Relaxed structures from a DFT study of these cases:
- tetrakis(dimethylamido)molybdenum adsorbed on a full inhibitor layer of acetylacetone (enol) (bound by Hacac → C5H7O2* + ½ H2; 3.4 per nm²) on bare TiN(100)
- the reaction Mo(NMe2)4 → C8H23MoN4* + H* (by C-H scission, on the surface's metal atoms; Mo(NMe2)4 = tetrakis(dimethylamido)molybdenum) at a full inhibitor layer of acetylacetone (enol) (bound by Hacac → C5H7O2* + ½ H2; 3.4 per nm²) on bare TiN(100)
- the reaction [C5H7O2]* + Mo(NMe2)4 → NMe2* + [C5H7O2]Mo(NMe2)3* (Mo(NMe2)4 = tetrakis(dimethylamido)molybdenum) at a full inhibitor layer of acetylacetone (enol) (bound by Hacac → C5H7O2* + ½ H2; 3.4 per nm²) on bare TiN(100)
- tetrakis(dimethylamido)molybdenum adsorbed on a full inhibitor layer of acetylacetone (enol) (bound by Hacac → C5H7O2* + ½ H2; 3.4 per nm²), less one molecule per cell, on bare TiN(100)
- the reaction [C5H7O2]* + Mo(NMe2)4 → NMe2* + [C5H7O2]Mo(NMe2)3* (Mo(NMe2)4 = tetrakis(dimethylamido)molybdenum) at a full inhibitor layer of acetylacetone (enol) (bound by Hacac → C5H7O2* + ½ H2; 3.4 per nm²), less one molecule per cell, on bare TiN(100)

They can include metastable forms and reference structures, such as a clean host or a free molecule. Learned potentials proposed many of the starting structures, and made any amorphous part.

A slab (C33H59MoN84O10Ti80, net moment 1 μB), relaxed in r2SCAN+rVV10 with the first 80 atoms held:
267
Lattice="13.3585 0 0 0 13.3585 0 0 0 30" pbc="T T F"
N 0 0 6
N 6.679 0 6
Ti 4.676 0.668 6
Ti 11.355 0.668 6
N 2.672 1.336 6
N 9.351 1.336 6
Ti 0.668 2.004 6
Ti 7.347 2.004 6
N 5.343 2.672 6
N 12.023 2.672 6
Ti 3.34 3.34 6
Ti 10.019 3.34 6
N 1.336 4.008 6
N 8.015 4.008 6
Ti 6.011 4.676 6
Ti 12.691 4.676 6
N 4.008 5.343 6
N 10.687 5.343 6
Ti 2.004 6.011 6
Ti 8.683 6.011 6
N 0 6.679 6
N 6.679 6.679 6
Ti 4.676 7.347 6
Ti 11.355 7.347 6
N 2.672 8.015 6
N 9.351 8.015 6
Ti 0.668 8.683 6
Ti 7.347 8.683 6
N 5.343 9.351 6
N 12.023 9.351 6
Ti 3.34 10.019 6
Ti 10.019 10.019 6
N 1.336 10.687 6
N 8.015 10.687 6
Ti 6.011 11.355 6
Ti 12.691 11.355 6
N 4.008 12.023 6
N 10.687 12.023 6
Ti 2.004 12.691 6
Ti 8.683 12.691 6
Ti 0 0 8.112
Ti 6.679 0 8.112
N 4.676 0.668 8.112
N 11.355 0.668 8.112
Ti 2.672 1.336 8.112
Ti 9.351 1.336 8.112
N 0.668 2.004 8.112
N 7.347 2.004 8.112
Ti 5.343 2.672 8.112
Ti 12.023 2.672 8.112
N 3.34 3.34 8.112
N 10.019 3.34 8.112
Ti 1.336 4.008 8.112
Ti 8.015 4.008 8.112
N 6.011 4.676 8.112
N 12.691 4.676 8.112
Ti 4.008 5.343 8.112
Ti 10.687 5.343 8.112
N 2.004 6.011 8.112
N 8.683 6.011 8.112
Ti 0 6.679 8.112
Ti 6.679 6.679 8.112
N 4.676 7.347 8.112
N 11.355 7.347 8.112
Ti 2.672 8.015 8.112
Ti 9.351 8.015 8.112
N 0.668 8.683 8.112
N 7.347 8.683 8.112
Ti 5.343 9.351 8.112
Ti 12.023 9.351 8.112
N 3.34 10.019 8.112
N 10.019 10.019 8.112
Ti 1.336 10.687 8.112
Ti 8.015 10.687 8.112
N 6.011 11.355 8.112
N 12.691 11.355 8.112
Ti 4.008 12.023 8.112
Ti 10.687 12.023 8.112
N 2.004 12.691 8.112
N 8.683 12.691 8.112
N 0.002 0.006 10.235
N 6.676 0 10.235
Ti 4.64 0.662 10.229
Ti 11.321 0.656 10.224
Ti 0.697 2.016 10.223
Ti 7.365 1.993 10.227
N 5.341 2.675 10.242
N 12.028 2.671 10.234
Ti 3.315 3.334 10.248
Ti 10.027 3.356 10.233
N 8.013 4.003 10.236
Ti 6.015 4.707 10.212
Ti 12.699 4.695 10.238
Ti 8.686 6.007 10.205
Ti 4.665 7.348 10.244
Ti 11.37 7.307 10.225
N 9.361 8.02 10.229
Ti 7.337 8.648 10.205
Ti 0.694 8.667 10.237
N 5.34 9.349 10.238
N 12.03 9.343 10.237
Ti 3.325 10.02 10.236
Ti 10.027 10.044 10.22
N 8.011 10.685 10.238
Ti 5.994 11.359 10.219
Ti 12.697 11.354 10.213
Ti 2.033 12.686 10.222
Ti 8.711 12.704 10.218
N 2.671 1.336 10.274
N 9.351 1.346 10.263
N 1.333 4.015 10.268
N 4.001 5.342 10.252
N 10.688 5.339 10.251
Ti 1.99 6.02 10.254
N 0.005 6.681 10.275
N 6.675 6.679 10.253
N 2.675 8.013 10.286
N 1.335 10.685 10.254
N 4.011 12.016 10.261
N 10.693 12.02 10.256
Ti 6.678 0.001 12.212
Ti 5.327 2.671 12.224
Ti 12.012 2.673 12.218
Ti 8.007 3.991 12.228
N 8.663 6.016 12.248
Ti 9.346 8.027 12.219
Ti 5.359 9.333 12.231
Ti 12.027 9.363 12.213
Ti 8.025 10.693 12.212
Ti 13.352 13.353 12.205
N 4.69 0.677 12.348
N 11.376 0.676 12.333
N 0.653 1.992 12.31
N 6.016 4.66 12.33
N 12.671 4.672 12.316
Ti 4.026 5.367 12.262
N 2.022 6.009 12.344
N 4.691 7.342 12.346
N 11.349 7.362 12.308
N 0.653 8.69 12.319
N 7.359 8.702 12.326
N 3.355 10.007 12.316
N 6.042 11.344 12.337
N 12.683 11.364 12.301
N 1.995 12.696 12.292
N 8.667 12.674 12.322
Ti 9.35 1.33 12.394
N 7.332 2.007 12.355
N 3.35 3.344 12.371
N 10.02 3.349 12.361
Ti 1.358 3.986 12.402
Ti 0.009 6.663 12.438
N 10.016 10 12.359
Ti 1.345 10.706 12.391
Ti 4.017 12.018 12.407
Ti 10.701 12.034 12.398
Ti 2.66 1.302 12.454
Ti 10.676 5.369 12.514
Ti 6.721 6.661 12.486
Ti 2.643 8.048 12.486
O 1.293 10.779 14.31
O 9.316 1.092 14.41
O 1.085 4.05 14.37
N 10.345 5.68 14.417
O 6.882 6.666 14.361
H 8.964 7.308 14.396
O 10.734 11.949 14.426
O 4.097 12.032 14.354
O 2.519 1.169 14.491
O 13.302 6.735 14.471
O 2.53 8.134 14.488
H 4.919 8.561 14.543
H 11.892 2.485 14.572
H 4.934 2.518 14.695
H 10.702 7.728 14.67
H 6.512 0.73 14.944
H 0.119 1.726 14.881
H 10.153 3.652 14.935
C 9.924 6.984 14.859
H 3.475 3.454 15.071
C 0.082 3.87 15.147
H 3.795 5.955 15.132
C 12.797 2.509 15.206
H 8.683 4.612 15.186
C 9.781 4.631 15.236
C 8.602 0.48 15.261
C 4.855 5.765 15.251
C 5.897 6.805 15.301
C 4.497 3.255 15.382
C 5.328 4.476 15.433
C 5.503 8.25 15.422
C 9.985 11.759 15.435
H 7.315 2.178 15.541
H 6.406 8.858 15.476
C 7.286 1.093 15.637
C 12.925 6.256 15.582
H 9.961 9.639 15.555
C 1.155 10.624 15.557
C 4.285 12.323 15.572
C 2.756 0.953 15.723
O 6.598 4.325 15.728
C 2.172 8.328 15.697
H 6.117 11.245 15.726
H 12.876 11.962 15.753
C 8.948 12.606 15.838
C 12.91 4.89 15.92
H 9.693 6.995 15.934
C 3.644 0.002 16.243
H 12.405 2.298 16.203
H 12.296 8.212 16.22
C 1.594 9.488 16.236
C 10.222 10.485 16.2
H 1.079 12.625 16.224
H 10.04 4.789 16.292
H 2.007 6.269 16.265
H 4.878 8.458 16.286
C 5.23 11.441 16.334
C 0.451 11.734 16.277
H 1.86 2.798 16.408
H 4.522 2.764 16.358
H 11.285 10.389 16.43
H 4.74 10.483 16.518
H 6.961 0.801 16.637
C 12.437 7.218 16.636
H 12.268 4.611 16.748
C 2.395 7.205 16.674
H 8.331 12.263 16.66
C 2.03 1.783 16.757
H 3.46 7.057 16.858
H 1.057 1.338 16.978
H 11.506 6.859 17.076
H 9.641 10.426 17.119
Mo 6.354 5.755 17.238
H 3.816 0.05 17.311
H 3.347 4.676 17.328
H 8.118 8.186 17.336
H 1.39 9.461 17.298
H 0.251 11.504 17.323
H 5.524 11.876 17.289
H 13.168 7.278 17.444
H 7.546 3.178 17.557
H 1.921 7.405 17.633
H 6.904 9.44 17.606
H 2.592 1.806 17.689
H 9.288 3.44 17.715
N 8.087 5.164 18.005
C 7.337 8.519 18.022
C 8.303 3.73 18.109
N 6.323 7.499 18.19
C 3.673 4.644 18.364
H 4.705 8.871 18.364
N 5.096 4.868 18.482
H 10.055 5.511 18.642
H 8.998 6.926 18.722
H 3.408 3.664 18.782
H 3.094 5.393 18.929
C 9.029 5.85 18.856
C 5.189 8.044 18.91
H 7.8 8.79 18.984
H 4.44 7.276 19.092
H 8.27 3.41 19.163
C 5.501 4.723 19.872
H 8.845 5.633 19.924
H 5.513 8.454 19.876
H 6.571 4.873 19.989
H 5.241 3.722 20.242
H 4.982 5.451 20.515
